Relaxed point defects in Sc2Si2O7 (C2/m)

Each is one defect in a periodic cell, named by the atoms that it adds and removes. Nearby atoms may have rearranged, and its site needn't be the most stable one. Unless it was free, the lattice is the bulk crystal's, which may come from another functional.

One O vacancy (O55Sc16Si16, charge +2), loosely relaxed in r2SCAN:
87
Lattice="4.4374 0 9.1413 6.5139 8.4996 -0.0023 -6.5139 8.4996 0.0023" pbc="T T T"
Sc -0.007 2.632 0.012
Sc -0.009 14.368 0.012
O 1.359 1.356 0.965
O -1.938 5.599 0.976
O 4.581 5.578 0.971
O 1.34 7.161 0.963
O 1.342 9.839 0.966
O -1.936 11.399 0.977
O 4.583 11.42 0.973
O 1.357 15.646 0.963
O 0.405 4.256 1.278
O 3.833 8.499 1.257
O 0.404 12.743 1.277
O -3.04 8.499 1.404
Si -4.768 8.5 1.726
Si 1.015 8.499 1.798
Si -2.223 4.255 1.869
Si -2.223 12.743 1.869
O 2.739 4.25 2.287
O -0.518 8.5 2.289
O 2.738 12.746 2.284
Si 1.186 4.257 2.705
Si 1.186 12.743 2.705
Si -2.052 8.5 2.777
Si 3.731 8.499 2.85
O 2.002 8.497 3.172
O -1.443 4.256 3.297
O -4.873 8.5 3.318
O -1.442 12.744 3.297
O 0.895 2.923 3.6
O 0.899 5.602 3.597
O 4.124 7.146 3.609
O -2.379 7.161 3.61
O -2.38 9.839 3.609
O 4.118 9.856 3.607
O 0.9 11.399 3.597
O 0.896 14.078 3.599
Sc 2.177 1.633 4.607
Sc -1.064 5.848 4.581
Sc 5.486 5.868 4.56
Sc 5.485 11.131 4.56
Sc -1.064 11.151 4.58
Sc 2.177 15.366 4.608
Sc 2.178 6.781 4.696
Sc 2.179 10.219 4.695
O 3.521 2.904 5.558
O 3.548 5.582 5.574
O 0.275 7.161 5.555
O 6.787 7.152 5.563
O 0.274 9.837 5.552
O 6.784 9.845 5.561
O 3.547 11.417 5.576
O 3.523 14.095 5.559
O 5.873 4.259 5.836
O 2.616 8.5 5.839
O 9.123 8.5 5.842
O 5.872 12.739 5.836
Si 6.515 8.499 6.448
Si 3.259 4.235 6.455
Si -0.011 8.5 6.451
Si 3.26 12.765 6.456
O 1.7 4.294 6.857
O -1.561 8.499 6.851
O 4.962 8.497 6.866
O 1.7 12.71 6.859
Si 6.654 4.265 7.258
Si 3.412 8.499 7.265
Si 9.913 8.5 7.264
Si 6.654 12.735 7.258
O 4.042 4.24 7.876
O 0.785 8.5 7.877
O 7.307 8.501 7.87
O 4.042 12.759 7.877
O -0.149 5.582 8.14
O -0.147 11.418 8.14
O 3.13 1.346 8.153
O 6.391 5.596 8.155
O 3.125 7.161 8.162
O 3.127 9.837 8.163
O 6.393 11.404 8.155
O 3.128 15.653 8.152
Sc 1.22 6.779 9.02
Sc 1.222 10.22 9.021
Sc 4.463 5.848 9.134
Sc 7.737 6.867 9.106
Sc 7.738 10.132 9.108
Sc 4.464 11.151 9.135

One O vacancy (O55Sc16Si16, charge -1, atomic moments summing to 0.8 μB), relaxed in r2SCAN:
87
Lattice="4.4374 0 9.1413 6.5139 8.4996 -0.0023 -6.5139 8.4996 0.0023" pbc="T T T"
Sc 0.02 2.609 0.024
Sc 0.019 14.39 0.022
O 1.337 1.324 0.979
O -1.956 5.59 0.96
O 4.569 5.586 0.98
O 1.324 7.163 0.966
O 1.329 9.841 0.965
O -1.957 11.411 0.96
O 4.57 11.414 0.98
O 1.335 15.676 0.971
O -2.822 8.5 1.244
O 0.391 4.265 1.268
O 3.7 8.5 1.278
O 0.39 12.733 1.266
Si -2.238 4.259 1.86
Si 1.051 8.503 1.855
Si -2.238 12.742 1.859
Si -5.345 8.496 2.027
O 2.72 4.253 2.273
O -0.499 8.51 2.282
O 2.72 12.749 2.271
O 6.055 8.498 2.351
Si 1.165 4.256 2.7
Si -2.056 8.505 2.672
Si 4.488 8.5 2.708
Si 1.165 12.746 2.699
O -1.461 4.274 3.285
O 1.827 8.501 3.283
O -1.461 12.727 3.285
O -2.372 9.833 3.55
O 0.854 2.92 3.568
O 0.894 5.601 3.584
O -2.366 7.176 3.551
O 4.159 7.161 3.589
O 4.16 9.84 3.588
O 0.895 11.402 3.586
O 0.852 14.083 3.564
Sc 2.198 1.542 4.512
Sc 2.197 15.471 4.5
Sc -1.071 5.881 4.573
Sc 5.483 5.86 4.551
Sc 2.223 6.877 4.562
Sc 2.223 10.124 4.562
Sc -1.069 11.121 4.573
Sc 5.481 11.141 4.551
O 3.528 5.568 5.533
O 0.276 7.162 5.538
O 6.763 7.176 5.52
O 0.275 9.837 5.537
O 6.763 9.829 5.522
O 3.527 11.432 5.533
O 3.554 14.119 5.548
O 3.559 2.881 5.555
O 5.883 4.248 5.838
O 2.622 8.5 5.84
O 5.883 12.753 5.837
O 9.112 8.503 5.891
Si 3.261 4.222 6.426
Si -0.006 8.5 6.427
Si 6.504 8.501 6.428
Si 3.259 12.781 6.424
O 1.706 4.235 6.855
O -1.558 8.499 6.851
O 4.954 8.501 6.87
O 1.706 12.762 6.858
Si 6.664 4.257 7.263
Si 3.398 8.5 7.272
Si 9.917 8.5 7.284
Si 6.664 12.743 7.261
O 0.782 8.5 7.848
O 4.041 4.243 7.859
O 7.284 8.501 7.861
O 4.042 12.759 7.854
O 3.132 1.335 8.189
O -0.134 5.581 8.154
O 6.38 5.595 8.155
O 3.116 7.158 8.154
O 3.116 9.842 8.155
O -0.136 11.419 8.156
O 6.38 11.404 8.152
O 3.13 15.665 8.188
Sc 4.43 5.864 9.122
Sc 1.151 6.884 9.138
Sc 7.707 6.885 9.138
Sc 1.151 10.116 9.139
Sc 7.708 10.116 9.138
Sc 4.431 11.137 9.119

One O vacancy (O111Sc32Si32, charge +1, atomic moments summing to 0.5 μB), relaxed in r2SCAN:
175
Lattice="-13.0278 0 0.0046 -4.4374 8.4996 -9.1413 -4.4374 -8.4996 -9.1413" pbc="T T T"
O -18.327 0 -16.969
O -11.511 0 -17.049
Si -20.905 0 -16.423
Si -14.346 0 -16.411
O -15.908 0 -15.994
Si -17.47 0 -15.578
Si -10.91 0 -15.567
O -13.489 0 -15.02
O -7.277 0 -14.945
O -14.488 -2.901 -14.692
O -7.971 -2.928 -14.68
O -17.783 -1.33 -14.692
O -11.093 -1.344 -14.713
O -17.784 1.33 -14.692
O -11.093 1.344 -14.713
O -14.488 2.902 -14.692
O -7.971 2.928 -14.68
Sc -9.877 -2.672 -13.679
Sc -16.437 -2.631 -13.709
Sc -13.171 -1.63 -13.7
Sc -6.675 -1.638 -13.686
Sc -13.171 1.631 -13.7
Sc -6.675 1.638 -13.686
Sc -16.437 2.631 -13.708
Sc -9.877 2.672 -13.679
O -15.094 -1.332 -12.752
O -15.094 1.332 -12.752
O -18.372 -2.91 -12.74
O -11.853 -2.914 -12.743
O -8.592 -1.348 -12.709
O -8.592 1.348 -12.709
O -18.372 2.91 -12.74
O -11.853 2.914 -12.743
O -12.749 0 -12.451
O -9.513 -4.272 -12.42
O -16.028 -4.243 -12.432
O -6.257 0 -12.445
O -16.028 4.243 -12.432
O -9.514 4.272 -12.42
Si -18.653 -4.248 -11.85
Si -18.653 4.248 -11.85
Si -12.135 -4.255 -11.844
Si -15.387 0 -11.849
Si -8.876 0 -11.83
Si -12.135 4.255 -11.844
O -13.69 -4.25 -11.424
O -7.176 -4.25 -11.426
O -16.944 0 -11.445
O -10.431 0 -11.421
O -13.69 4.25 -11.424
O -7.176 4.25 -11.426
Si -8.726 -4.251 -10.997
Si -15.244 -4.245 -11.004
Si -11.985 0 -11.007
Si -5.47 0 -11.017
Si -15.244 4.245 -11.004
Si -8.726 4.252 -10.997
O -11.351 -4.257 -10.416
O -17.866 -4.228 -10.427
O -14.602 0 -10.427
O -8.09 0 -10.409
O -17.866 4.228 -10.427
O -11.351 4.257 -10.416
O -12.284 -7.167 -10.096
O -5.758 -7.151 -10.143
O -15.526 -5.585 -10.104
O -9.007 -5.59 -10.108
O -15.525 -2.905 -10.117
O -9.014 -2.913 -10.113
O -12.269 -1.342 -10.124
O -5.752 -1.338 -10.128
O -12.269 1.343 -10.124
O -5.752 1.338 -10.128
O -15.525 2.905 -10.117
O -9.014 2.913 -10.112
O -15.526 5.585 -10.104
O -9.007 5.59 -10.108
O -12.284 7.167 -10.096
O -5.758 7.152 -10.143
Sc -7.675 -6.862 -9.166
Sc -4.473 -5.827 -9.173
Sc -4.473 5.827 -9.174
Sc -7.675 6.862 -9.166
Sc -14.207 -6.869 -9.148
Sc -10.942 -5.868 -9.139
Sc -10.951 -2.629 -9.137
Sc -4.436 -2.612 -9.14
Sc -14.206 -1.618 -9.139
Sc -7.695 -1.618 -9.137
Sc -14.206 1.618 -9.139
Sc -7.695 1.618 -9.137
Sc -10.951 2.629 -9.137
Sc -4.436 2.612 -9.14
Sc -10.942 5.868 -9.139
Sc -14.207 6.869 -9.148
O -9.595 -7.17 -8.156
O -12.89 -5.598 -8.155
O -6.379 -5.572 -8.172
O -12.888 -2.915 -8.165
O -6.374 -2.898 -8.158
O -16.144 -1.337 -8.161
O -9.635 -1.341 -8.16
O -16.144 1.337 -8.161
O -9.635 1.341 -8.161
O -12.888 2.914 -8.165
O -6.374 2.898 -8.158
O -12.89 5.598 -8.155
O -6.379 5.572 -8.172
O -9.595 7.169 -8.156
O -16.285 -7.155 -8.135
O -16.285 7.155 -8.135
O -10.549 -4.259 -7.861
O -4.041 -4.242 -7.866
O -13.805 0 -7.863
O -7.296 0 -7.861
O -4.041 4.242 -7.866
O -10.549 4.259 -7.861
Si -13.175 -4.25 -7.273
Si -6.657 -4.236 -7.269
Si -16.43 0 -7.269
Si -9.917 0 -7.272
Si -13.175 4.25 -7.273
Si -6.657 4.236 -7.269
O -14.73 -4.251 -6.858
O -11.471 0 -6.853
O -4.957 0 -6.856
O -14.73 4.251 -6.858
O -8.211 -4.251 -6.847
O -8.211 4.251 -6.847
Si -9.766 -4.25 -6.433
Si -3.256 -4.236 -6.442
Si -13.025 0 -6.434
Si -6.512 0 -6.437
Si -3.256 4.236 -6.442
Si -9.766 4.25 -6.433
O -12.391 -4.259 -5.846
O -5.871 -4.242 -5.845
O -15.646 0 -5.845
O -9.137 0 -5.843
O -5.871 4.242 -5.845
O -12.391 4.259 -5.846
O -3.539 -2.898 -5.553
O -3.539 2.898 -5.552
O -10.053 -2.914 -5.541
O -13.306 -1.341 -5.546
O -6.797 -1.337 -5.545
O -13.307 1.341 -5.546
O -6.797 1.337 -5.545
O -10.052 2.915 -5.541
Sc -11.99 -2.628 -4.569
Sc -5.477 -2.612 -4.571
Sc -15.246 -1.618 -4.569
Sc -8.735 -1.618 -4.567
Sc -15.246 1.618 -4.57
Sc -8.735 1.618 -4.568
Sc -11.99 2.628 -4.569
Sc -5.477 2.612 -4.571
O -13.928 -2.913 -3.594
O -7.416 -2.905 -3.589
O -10.672 -1.343 -3.582
O -4.16 -1.338 -3.583
O -10.672 1.342 -3.582
O -4.16 1.338 -3.583
O -13.928 2.913 -3.594
O -7.416 2.905 -3.589
O -8.339 0 -3.279
O -1.822 0 -3.302
Si -10.955 0 -2.7
Si -4.443 0 -2.694
O -12.51 0 -2.285
O -5.997 0 -2.262
Si -7.553 0 -1.858
Si -1.037 0 -1.88
O -10.192 0 -1.255
O -3.655 0 -1.266

One O vacancy (O55Sc16Si16, charge +2), relaxed in HSE06:
87
Lattice="4.4374 0 9.1413 6.5139 8.4996 -0.0023 -6.5139 8.4996 0.0023" pbc="T T T"
Sc -0.002 2.627 0.016
Sc -0.003 14.372 0.016
O 1.373 1.352 0.959
O -1.942 5.595 0.971
O 4.582 5.579 0.969
O 1.333 7.16 0.955
O 1.334 9.84 0.956
O -1.941 11.404 0.972
O 4.583 11.419 0.969
O 1.372 15.648 0.959
O 0.404 4.253 1.281
O 3.818 8.499 1.261
O 0.404 12.747 1.281
O -3.028 8.499 1.414
Si -4.749 8.5 1.721
Si 1.008 8.5 1.781
Si -2.224 4.252 1.866
Si -2.224 12.746 1.866
O 2.739 4.25 2.286
O -0.518 8.5 2.288
O 2.738 12.747 2.285
Si 1.187 4.253 2.708
Si 1.187 12.746 2.708
Si -2.045 8.5 2.793
Si 3.713 8.5 2.853
O 1.991 8.498 3.16
O -1.442 4.253 3.294
O -4.856 8.499 3.313
O -1.442 12.747 3.293
O 0.894 2.921 3.603
O 0.905 5.595 3.602
O 4.107 7.149 3.614
O -2.371 7.16 3.619
O -2.371 9.84 3.618
O 4.104 9.853 3.612
O 0.904 11.404 3.603
O 0.896 14.079 3.602
Sc 2.177 1.631 4.609
Sc -1.06 5.842 4.582
Sc 5.479 5.872 4.556
Sc 5.479 11.127 4.556
Sc -1.06 11.157 4.582
Sc 2.177 15.368 4.609
Sc 2.181 6.775 4.7
Sc 2.181 10.224 4.699
O 3.521 2.903 5.558
O 3.545 5.576 5.577
O 0.276 7.162 5.553
O 6.782 7.156 5.556
O 0.275 9.836 5.552
O 6.78 9.841 5.554
O 3.543 11.423 5.578
O 3.523 14.096 5.557
O 5.871 4.265 5.837
O 2.612 8.5 5.842
O 9.122 8.5 5.847
O 5.871 12.733 5.837
Si -0.01 8.5 6.45
Si 6.511 8.499 6.444
Si 3.259 4.231 6.457
Si 3.259 12.769 6.457
O 1.7 4.291 6.858
O -1.558 8.499 6.854
O 4.958 8.497 6.863
O 1.7 12.712 6.859
Si 6.655 4.27 7.257
Si 3.411 8.499 7.267
Si 9.917 8.5 7.268
Si 6.655 12.731 7.257
O 4.043 4.233 7.877
O 0.789 8.5 7.874
O 7.307 8.5 7.864
O 4.043 12.766 7.877
O -0.145 5.577 8.138
O -0.144 11.423 8.138
O 3.134 1.342 8.159
O 6.391 5.597 8.156
O 3.124 7.162 8.164
O 3.126 9.837 8.163
O 6.393 11.403 8.156
O 3.133 15.657 8.159
Sc 1.219 6.775 9.016
Sc 1.219 10.224 9.016
Sc 4.46 5.842 9.133
Sc 7.737 6.869 9.104
Sc 7.738 10.13 9.105
Sc 4.46 11.157 9.134

One O vacancy (O55Sc16Si16, charge +1, atomic moments summing to 0.4 μB), relaxed in HSE06:
87
Lattice="4.4374 0 9.1413 6.5139 8.4996 -0.0023 -6.5139 8.4996 0.0023" pbc="T T T"
Sc 0.017 5.879 0.001
Sc 0.017 11.122 0.001
O 1.157 1.341 1.009
O -1.941 5.61 0.983
O 4.572 5.564 0.959
O 1.355 7.173 0.975
O 1.355 9.827 0.975
O -1.941 11.39 0.983
O 4.571 11.436 0.959
O 1.157 15.66 1.009
O 3.886 8.5 1.23
O 0.398 4.269 1.278
O -2.932 8.5 1.311
O 0.398 12.732 1.277
Si -2.222 4.266 1.868
Si -5.53 8.5 1.865
Si 1.044 8.5 1.864
Si -2.222 12.734 1.868
O 2.738 4.25 2.284
O -0.518 8.5 2.285
O 2.738 12.75 2.284
Si 1.184 4.266 2.704
Si -2.081 8.5 2.707
Si 4.494 8.5 2.707
Si 1.184 12.734 2.703
O -1.436 4.269 3.294
O 1.895 8.5 3.261
O 8.104 8.5 3.338
O -1.436 12.731 3.294
O 0.905 2.936 3.61
O 0.904 5.61 3.588
O -2.393 7.174 3.597
O 4.32 7.16 3.561
O -2.393 9.827 3.596
O 4.32 9.84 3.56
O 0.904 11.391 3.588
O 0.905 14.065 3.609
Sc 2.198 1.634 4.595
Sc 5.514 5.826 4.598
Sc -1.054 5.879 4.571
Sc 2.206 6.878 4.581
Sc 2.206 10.122 4.581
Sc -1.054 11.122 4.571
Sc 5.515 11.174 4.597
Sc 2.198 15.366 4.595
O 3.514 2.927 5.544
O 3.541 5.603 5.517
O 0.294 7.167 5.538
O 0.295 9.833 5.538
O 3.541 11.397 5.518
O 3.514 14.073 5.544
O 6.787 7.153 5.574
O 6.787 9.847 5.574
O 2.643 8.5 5.84
O 9.12 8.5 5.833
O 5.876 4.213 5.864
O 5.875 12.787 5.864
Si 3.249 4.275 6.423
Si -0.004 8.5 6.432
Si 3.25 12.725 6.423
Si 6.513 8.5 6.455
O -1.565 8.5 6.812
O 1.7 4.304 6.856
O 4.965 8.5 6.902
O 1.7 12.696 6.858
Si 6.665 4.225 7.288
Si 3.404 8.5 7.281
Si 9.915 8.5 7.254
Si 6.664 12.775 7.288
O 4.039 4.287 7.847
O 4.04 12.713 7.847
O 0.757 8.5 7.873
O 7.309 8.5 7.875
O 3.127 1.348 8.137
O 3.127 15.653 8.137
O -0.141 5.603 8.195
O 6.4 5.574 8.167
O 3.105 7.167 8.176
O 3.106 9.834 8.175
O -0.141 11.397 8.196
O 6.4 11.427 8.167
Sc 4.4 2.675 9.113
Sc 1.194 6.878 9.132
Sc 7.716 6.866 9.115
Sc 1.194 10.123 9.132
Sc 7.716 10.134 9.115
Sc 4.399 14.326 9.113

One O vacancy (O55Sc16Si16), relaxed in HSE06:
87
Lattice="4.4374 0 9.1413 6.5139 8.4996 -0.0023 -6.5139 8.4996 0.0023" pbc="T T T"
Sc -3.297 6.9 0.036
Sc 3.287 6.89 0.007
Sc -3.296 10.1 0.036
Sc 3.287 10.111 0.007
O 1.118 1.313 1.028
O -1.955 5.613 0.981
O 4.574 5.561 0.962
O 1.345 7.173 0.974
O 1.345 9.827 0.974
O -1.955 11.387 0.982
O 4.574 11.439 0.962
O 1.119 15.688 1.028
O 3.877 8.5 1.248
O 0.395 4.278 1.279
O -2.894 8.5 1.301
O 0.395 12.723 1.279
Si -2.22 4.27 1.868
Si 1.04 8.5 1.865
Si 7.215 8.5 1.938
Si -2.22 12.73 1.868
O 2.738 4.25 2.284
O -0.518 8.5 2.286
O 2.738 12.75 2.284
Si 4.777 8.5 2.629
Si 1.183 4.27 2.703
Si -2.077 8.5 2.706
Si 1.183 12.73 2.703
O -1.433 4.278 3.293
O 1.857 8.5 3.27
O 8.114 8.5 3.319
O -1.433 12.722 3.293
O 4.359 7.188 3.541
O 4.359 9.812 3.541
O 0.902 2.94 3.607
O 0.918 5.613 3.59
O -2.382 7.174 3.598
O -2.382 9.827 3.597
O 0.917 11.388 3.59
O 0.902 14.061 3.606
Sc 2.259 6.9 4.536
Sc 2.259 10.1 4.535
Sc 2.19 1.611 4.563
Sc 5.503 5.845 4.579
Sc -1.042 5.882 4.581
Sc -1.041 11.118 4.581
Sc 5.504 11.155 4.579
Sc 2.19 15.389 4.562
O 3.513 2.922 5.537
O 3.543 5.597 5.511
O 0.31 7.165 5.537
O 0.31 9.834 5.536
O 3.543 11.403 5.511
O 3.513 14.078 5.536
O 6.784 7.154 5.577
O 6.784 9.846 5.577
O 2.652 8.5 5.837
O 9.121 8.5 5.832
O 5.877 4.216 5.866
O 5.876 12.784 5.866
Si 3.249 4.268 6.419
Si 0.007 8.5 6.424
Si 3.249 12.732 6.419
Si 6.507 8.5 6.458
O -1.561 8.5 6.795
O 1.699 4.295 6.856
O 4.961 8.5 6.918
O 1.7 12.705 6.857
Si 6.665 4.233 7.292
Si 3.394 8.5 7.289
Si 9.922 8.5 7.251
Si 6.665 12.768 7.292
O 4.037 4.285 7.844
O 4.038 12.716 7.844
O 0.749 8.5 7.876
O 7.308 8.5 7.876
O 3.131 1.346 8.134
O 3.131 15.654 8.134
O -0.143 5.597 8.202
O 6.4 5.579 8.174
O 3.09 7.166 8.177
O 3.091 9.835 8.176
O -0.144 11.403 8.202
O 6.401 11.422 8.175
Sc 4.411 2.656 9.132
Sc 4.441 5.882 9.132
Sc 4.442 11.118 9.132
Sc 4.411 14.345 9.132
